Relaxed point defects in Pr2S2Se (Pnma)

Each is one defect in a periodic cell, named by the atoms that it adds and removes. Nearby atoms may have rearranged, and its site needn't be the most stable one. Unless it was free, the lattice is the bulk crystal's, which may come from another functional.

Se in place of one Pr atom (Pr23S24Se13, charge -1), loosely relaxed in r2SCAN:
60
Lattice="0 0 10.9419 11.3843 0 0 0 12.2444 0" pbc="T T T"
Pr 9.248 5.102 0.027
Pr 9.248 9.181 0.022
Pr 9.242 1.019 0.093
S 7.05 7.141 0.534
S 7.1 3.043 0.608
S 7.099 11.238 0.607
S 10.925 7.146 1.327
S 10.906 3.07 1.412
S 10.907 11.215 1.411
Pr 5.612 5.086 1.937
Pr 5.611 9.198 1.937
Se 2.578 1.013 2.134
Se 2.634 5.126 2.144
Se 2.637 9.145 2.141
Pr 5.552 1.021 2.151
Se 8.366 1.023 3.246
Se 8.334 5.154 3.218
Se 8.335 9.138 3.218
Pr 0.003 1.019 3.522
Pr 11.275 5.127 3.456
Pr 11.276 9.152 3.455
S 5.27 3.161 4.001
S 5.197 7.141 4.032
S 5.268 11.124 4.001
S 1.381 7.142 4.826
S 1.349 3.192 4.863
S 1.348 11.092 4.863
Pr 3.571 5.053 5.307
Pr 3.572 9.229 5.308
Pr 7.822 3.055 5.46
Pr 7.842 7.138 5.477
Pr 7.823 11.223 5.453
S 9.998 1.017 6.055
S 9.979 5.1 6.055
S 9.979 9.173 6.055
Se 2.581 1.012 6.498
S 6.175 5.077 6.849
S 6.174 9.207 6.846
S 6.299 1.02 6.911
Pr 0.095 3.007 7.439
Pr 0.086 7.139 7.421
Pr 0.09 11.269 7.437
Se 3.079 7.138 7.588
Se 3.089 3.015 7.797
Se 3.092 11.26 7.799
Se 8.76 7.147 8.715
Se 8.832 3.078 8.767
Se 8.831 11.221 8.765
Pr 5.783 7.14 8.878
Pr 5.913 3.001 8.951
Pr 5.914 11.277 8.95
S 0.508 5.097 9.506
S 0.506 9.183 9.504
S 0.476 1.018 9.58
S 4.319 5.045 10.232
S 4.318 9.236 10.229
S 4.398 1.019 10.39
Pr 2.162 7.141 10.834
Pr 2.153 3.028 10.931
Pr 2.153 11.255 10.929

Se in place of one Pr atom (Pr23S24Se13, charge -3), loosely relaxed in r2SCAN:
60
Lattice="0 0 10.9419 11.3843 0 0 0 12.2444 0" pbc="T T T"
Pr 9.212 9.196 0.049
Pr 9.181 1.033 0.083
Pr 9.214 5.096 0.058
S 7.012 3.007 0.631
S 7.093 7.118 0.582
S 7.008 11.227 0.579
S 10.854 3.096 1.387
S 10.892 7.161 1.37
S 10.85 11.231 1.389
Pr 5.59 9.071 1.907
Se 2.447 1.087 1.971
Pr 5.592 5.073 2.024
Pr 5.45 0.983 2.204
Se 2.596 5.135 2.151
Se 2.643 9.252 2.207
Se 8.329 1.033 3.322
Se 8.33 5.154 3.262
Se 8.291 9.19 3.289
Pr 11.343 1.058 3.524
Pr 11.281 5.128 3.49
Pr 11.242 9.169 3.479
S 5.773 10.931 4.017
S 5.278 3.193 4.05
S 5.161 7.138 4.081
Se 4.058 12.142 4.682
S 1.309 3.169 4.847
S 1.368 7.164 4.855
S 1.1 11.149 4.88
Pr 3.525 9.333 5.403
Pr 7.834 3.066 5.517
Pr 3.527 4.993 5.455
Pr 7.814 7.154 5.515
Pr 8.058 11.265 5.679
S 10.066 1.09 6.121
S 9.973 5.138 6.088
S 9.992 9.118 6.105
S 6.178 5.102 6.879
S 6.187 9.213 6.887
S 6.403 1.028 6.982
Pr 0.145 3.092 7.453
Pr 0.108 7.148 7.463
Pr 0.141 11.248 7.497
Se 3.075 7.161 7.637
Se 3.033 3.124 7.779
Se 2.972 11.162 7.852
Se 8.749 7.156 8.745
Se 8.787 3.128 8.796
Se 8.795 11.21 8.786
Pr 5.771 3.031 8.94
Pr 5.784 7.142 8.929
Pr 5.739 11.262 8.91
S 0.431 1.054 9.544
S 0.444 5.16 9.556
S 0.433 9.151 9.564
S 4.312 9.137 10.322
S 4.346 1.024 10.39
S 4.349 5.146 10.352
Pr 2.155 3.099 10.813
Pr 2.136 11.248 10.846
Pr 2.154 7.159 10.885

Se in place of one Pr atom (Pr23S24Se13, charge -2, atomic moments summing to 0.7 μB), relaxed in r2SCAN:
60
Lattice="0 0 10.9419 11.3843 0 0 0 12.2444 0" pbc="T T T"
Pr 9.224 5.107 0.032
Pr 9.216 9.201 0.048
Pr 9.225 1.048 0.059
S 7.05 3.085 0.572
S 7.078 7.167 0.58
S 7.05 11.259 0.584
S 10.888 3.079 1.377
S 10.895 7.157 1.355
S 10.882 11.233 1.397
Pr 5.562 1.114 2.042
Pr 5.592 5.127 2.015
Pr 5.592 9.172 1.961
Se 2.584 1.045 2.086
Se 2.604 5.12 2.15
Se 2.625 9.191 2.194
Se 8.336 5.161 3.238
Se 8.371 1.059 3.263
Se 8.301 9.2 3.261
Pr 0.007 1.04 3.518
Pr 11.279 5.111 3.474
Pr 11.256 9.149 3.467
S 5.44 11.235 3.932
S 5.284 3.149 4.019
S 5.176 7.148 4.071
S 1.299 3.154 4.847
S 1.358 7.128 4.862
S 1.211 11.111 4.879
Pr 3.526 4.938 5.441
Pr 7.844 3.084 5.47
Pr 7.828 7.151 5.495
Pr 3.522 9.153 5.451
Pr 7.945 11.254 5.525
Se 3.908 12.022 5.586
S 10.04 1.039 6.078
S 9.971 5.131 6.074
S 9.976 9.153 6.076
S 6.18 9.212 6.845
S 6.376 1.019 6.932
S 6.176 5.11 6.856
Pr 0.128 3.074 7.437
Pr 0.091 7.145 7.46
Pr 0.085 11.242 7.474
Se 3.074 7.113 7.65
Se 3.023 3.11 7.773
Se 2.959 11.096 7.889
Se 8.781 3.093 8.748
Se 8.748 7.162 8.734
Se 8.781 11.213 8.762
Pr 5.765 3.061 8.902
Pr 5.785 7.155 8.929
Pr 5.797 11.256 8.933
S 0.455 1.034 9.538
S 0.447 5.139 9.542
S 0.454 9.173 9.545
S 4.35 1.032 10.328
S 4.351 5.145 10.346
S 4.329 9.18 10.335
Pr 2.158 3.081 10.832
Pr 2.154 7.152 10.877
Pr 2.134 11.255 10.918

Pr in place of one S atom (Pr25S23Se12, charge +3, atomic moments summing to 1 μB), loosely relaxed in r2SCAN:
60
Lattice="0 0 10.9419 11.3843 0 0 0 12.2444 0" pbc="T T T"
Pr 9.241 5.119 0.034
Pr 9.259 9.17 0.032
Pr 8.554 0.99 0.572
S 6.879 3.133 0.632
S 7.105 7.141 0.599
S 6.855 11.137 0.634
S 10.907 2.925 1.243
S 10.911 11.405 1.189
S 10.927 7.138 1.363
Se 2.501 1.013 2.017
Pr 5.598 5.17 2.029
Pr 5.578 9.109 2.022
Pr 5.385 1.017 2.07
Se 2.649 5.139 2.173
Se 2.634 9.134 2.167
Se 8.358 5.057 3.222
Se 8.356 9.235 3.221
Se 8.26 1.021 3.428
Pr 11.328 5.128 3.422
Pr 11.334 9.167 3.428
Pr 11.318 1.015 3.486
S 5.197 3.057 4.099
S 5.229 7.14 4.13
S 5.199 11.219 4.098
S 1.464 3.082 4.735
S 1.455 11.216 4.758
S 1.375 7.143 4.854
Pr 3.58 5.121 5.441
Pr 3.574 9.168 5.441
Pr 3.577 1.016 5.494
Pr 7.843 3.09 5.516
Pr 7.866 7.146 5.456
Pr 7.851 11.194 5.517
S 10.007 5.149 6.01
S 10.012 9.139 6.023
S 10.147 1.021 6.173
S 6.239 1.019 6.886
S 6.24 5.082 6.876
S 6.252 9.205 6.877
Pr 0.17 3.266 7.209
Pr 0.182 11.017 7.281
Pr 0.118 7.142 7.478
Se 3.05 3.028 7.702
Se 3.1 7.128 7.659
Se 3.079 11.217 7.686
Se 8.802 7.144 8.736
Se 8.908 2.953 8.863
Pr 5.806 3.063 8.907
Pr 5.851 7.143 8.922
Pr 5.804 11.216 8.908
Se 8.955 11.396 8.916
S 0.526 5.045 9.517
S 0.521 9.154 9.522
Pr 10.993 1.137 9.945
S 4.323 1.029 10.293
S 4.391 5.157 10.319
S 4.382 9.127 10.312
Pr 2.184 7.144 10.844
Pr 2.342 11.053 10.838
Pr 2.394 3.245 10.884

Pr in place of one S atom (Pr25S23Se12, charge +5), loosely relaxed in r2SCAN:
60
Lattice="0 0 10.9419 11.3843 0 0 0 12.2444 0" pbc="T T T"
Pr 9.289 1.025 0.047
Pr 9.242 5.189 0.089
Pr 9.245 9.11 0.083
S 7.174 2.985 0.65
S 7.044 7.146 0.563
S 7.175 11.304 0.643
S 10.905 3.016 1.311
S 10.912 11.274 1.304
S 10.923 7.149 1.397
Pr 5.609 1.02 1.908
Pr 5.576 5.131 1.944
Pr 5.577 9.163 1.943
Se 2.757 1.01 2.106
Se 2.614 5.062 2.186
Se 2.615 9.206 2.188
Se 8.319 5.206 3.149
Pr 0.204 1.023 3.22
Se 8.319 9.089 3.151
Pr 11.297 5.095 3.461
Pr 11.298 9.195 3.459
S 5.111 3.035 3.971
S 5.218 7.144 4.039
S 5.115 11.252 3.978
Se 8.92 1.019 4.33
S 1.349 7.141 4.835
S 1.342 3.006 4.88
S 1.345 11.28 4.877
Pr 7.522 3.44 5.242
Pr 7.528 10.841 5.251
Pr 3.518 5.161 5.388
Pr 3.513 9.13 5.388
Pr 3.507 1.021 5.471
Pr 7.874 7.143 5.533
S 9.979 5.095 6.024
S 9.986 9.175 6.024
S 6.32 1.024 6.929
S 6.116 5.16 6.868
S 6.109 9.126 6.87
Pr 9.073 1.028 7.247
Pr 0.054 7.14 7.436
Pr 0.341 3.391 7.495
Pr 0.333 10.897 7.488
Se 3.163 3.066 7.666
Se 3.018 7.141 7.651
Se 3.158 11.215 7.667
Se 8.792 3.291 8.719
Se 8.754 7.146 8.746
Se 8.788 11.003 8.698
Pr 5.749 7.143 8.946
S 0.167 1.02 9.027
Pr 5.792 3.091 8.99
Pr 5.79 11.197 8.988
S 0.518 5.158 9.591
S 0.52 9.125 9.583
S 4.315 1.026 10.292
S 4.317 5.083 10.327
S 4.317 9.205 10.328
Pr 2.204 3.116 10.899
Pr 2.188 7.143 10.925
Pr 2.208 11.168 10.899

Pr in place of one S atom (Pr25S23Se12, charge +4, atomic moments summing to 0.5 μB), loosely relaxed in r2SCAN:
60
Lattice="0 0 10.9419 11.3843 0 0 0 12.2444 0" pbc="T T T"
Pr 9.238 5.116 0.035
Pr 9.248 9.179 0.022
Pr 8.561 0.994 0.57
S 6.876 3.132 0.628
S 7.112 7.142 0.603
S 6.86 11.134 0.622
S 10.914 2.89 1.186
S 10.929 11.425 1.155
S 10.934 7.142 1.332
Pr 5.609 5.174 2.032
Pr 5.601 9.105 2.031
Se 2.527 1.018 2.052
Pr 5.406 1.018 2.085
Se 2.649 5.16 2.175
Se 2.644 9.115 2.181
Se 8.366 5.05 3.217
Se 8.366 9.245 3.212
Se 8.267 1.017 3.422
Pr 11.326 5.141 3.415
Pr 11.323 9.141 3.417
Pr 11.319 1.015 3.464
S 5.187 3.059 4.105
S 5.223 7.145 4.142
S 5.183 11.22 4.109
S 1.462 3.084 4.715
S 1.443 11.196 4.735
S 1.372 7.144 4.861
Pr 7.86 7.139 5.45
Pr 3.57 1.022 5.508
Pr 7.83 3.084 5.497
Pr 3.585 5.123 5.454
Pr 3.573 9.168 5.458
Pr 7.824 11.197 5.499
S 10.006 5.144 6.019
S 9.999 9.126 6.02
S 10.159 1.025 6.16
S 6.229 1.019 6.888
S 6.244 5.076 6.88
S 6.236 9.213 6.886
Pr 0.187 3.263 7.179
Pr 0.143 11.011 7.209
Pr 0.123 7.134 7.49
Se 3.045 3.028 7.718
Se 3.096 7.138 7.674
Se 2.998 11.276 7.751
Se 8.812 7.145 8.741
Se 8.944 2.918 8.888
Pr 5.798 3.058 8.911
Pr 5.857 7.143 8.93
Pr 5.783 11.226 8.91
Se 8.958 11.413 8.9
S 0.526 5.008 9.517
S 0.524 9.235 9.523
Pr 11.009 1.108 9.875
S 4.315 1.023 10.313
S 4.393 5.155 10.322
S 4.381 9.13 10.324
Pr 2.189 7.139 10.828
Pr 2.405 3.252 10.92
Pr 2.379 11.034 10.94

Pr in place of one S atom (Pr25S23Se12, charge +2, atomic moments summing to 0.4 μB), loosely relaxed in r2SCAN:
60
Lattice="0 0 10.9419 11.3843 0 0 0 12.2444 0" pbc="T T T"
Pr 9.229 5.12 0.045
Pr 9.238 9.171 0.041
Pr 8.488 0.991 0.552
S 6.882 3.172 0.634
S 7.101 7.14 0.599
S 6.858 11.096 0.63
S 10.882 11.378 1.22
S 10.881 2.943 1.273
S 10.919 7.136 1.366
Se 2.49 1.02 1.982
Pr 5.582 5.173 2.032
Pr 5.56 9.107 2.025
Pr 5.395 1.015 2.072
Se 2.638 5.134 2.162
Se 2.624 9.149 2.165
Se 8.349 5.069 3.237
Se 8.344 9.222 3.232
Se 8.248 1.02 3.423
Pr 11.324 5.122 3.422
Pr 11.324 9.171 3.427
Pr 11.305 1.014 3.475
S 5.196 3.062 4.094
S 5.229 7.143 4.133
S 5.196 11.215 4.097
S 1.467 3.068 4.737
S 1.453 11.222 4.758
S 1.373 7.143 4.853
Pr 3.579 5.121 5.433
Pr 3.567 9.168 5.435
Pr 3.593 1.02 5.479
Pr 7.852 3.088 5.516
Pr 7.877 7.145 5.467
Pr 7.857 11.196 5.518
S 10.024 5.128 6.022
S 10.019 9.153 6.028
S 10.13 1.024 6.154
S 6.25 1.018 6.885
S 6.251 5.088 6.875
S 6.251 9.199 6.873
Pr 0.199 3.228 7.228
Pr 0.19 11.05 7.287
Pr 0.125 7.145 7.478
Se 3.091 3.044 7.673
Se 3.104 7.132 7.654
Se 3.092 11.227 7.677
Se 8.806 7.139 8.735
Se 8.926 2.931 8.882
Pr 5.828 3.071 8.905
Pr 5.856 7.146 8.922
Pr 5.819 11.207 8.905
Se 8.952 11.39 8.914
S 0.529 5.044 9.511
S 0.519 9.178 9.517
Pr 10.988 1.124 10.039
S 4.374 1.027 10.289
S 4.387 5.161 10.313
S 4.374 9.123 10.311
Pr 2.407 3.224 10.834
Pr 2.179 7.147 10.846
Pr 2.359 11.071 10.815

Pr in place of one Se atom (Pr25S24Se11, charge +5), loosely relaxed in r2SCAN:
60
Lattice="0 0 10.9419 11.3843 0 0 0 12.2444 0" pbc="T T T"
Pr 9.249 9.139 0.005
S 3.782 1.167 0.274
S 7.11 11.179 0.538
S 7.123 2.974 0.573
S 7.089 7.111 0.57
S 10.914 7.088 1.36
S 10.949 11.249 1.388
S 11.285 2.826 1.482
Pr 5.696 5.083 1.928
Pr 5.61 9.13 1.97
Pr 5.932 0.84 2.085
Se 2.632 5.142 2.095
Se 2.631 9.201 2.149
Pr 2.674 2.465 2.586
Se 8.314 5.004 3.226
Se 8.324 9.193 3.226
Se 8.36 1.072 3.343
Pr 11.225 5.1 3.441
Pr 11.323 9.133 3.412
Pr 11.086 0.836 3.602
S 5.023 2.923 4.002
S 5.199 7.082 4.046
S 5.132 11.241 4.071
S 1.401 7.07 4.792
S 1.495 11.292 4.796
S 1.351 2.893 4.881
Pr 7.848 7.13 5.44
Pr 3.547 9.119 5.405
Pr 3.586 5.169 5.53
Pr 7.842 11.154 5.513
Pr 7.855 3.063 5.565
Pr 3.661 0.841 5.817
S 9.995 5.079 6.012
S 10.031 9.193 5.99
S 9.922 0.97 6.145
S 6.169 9.166 6.824
S 6.174 5.046 6.857
S 6.207 0.99 7.004
Pr 11.348 3.034 7.409
Pr 0.062 7.163 7.356
Pr 0.097 11.189 7.409
Se 3.077 3.053 7.658
Se 3.052 7.158 7.666
Se 3.083 11.166 7.842
Se 8.733 3.094 8.698
Se 8.749 7.148 8.689
Se 8.797 11.17 8.701
Pr 5.806 7.133 8.912
Pr 5.858 11.082 8.915
Pr 5.814 3.085 8.967
S 0.482 1.018 9.434
S 0.352 5.197 9.433
S 0.45 9.15 9.49
Pr 2.047 3.299 10.345
S 4.343 5.122 10.298
S 4.343 9.155 10.33
Pr 2.151 7.219 10.794
Pr 2.057 11.083 10.795
Pr 9.313 0.979 10.853
Pr 9.199 5.138 10.908
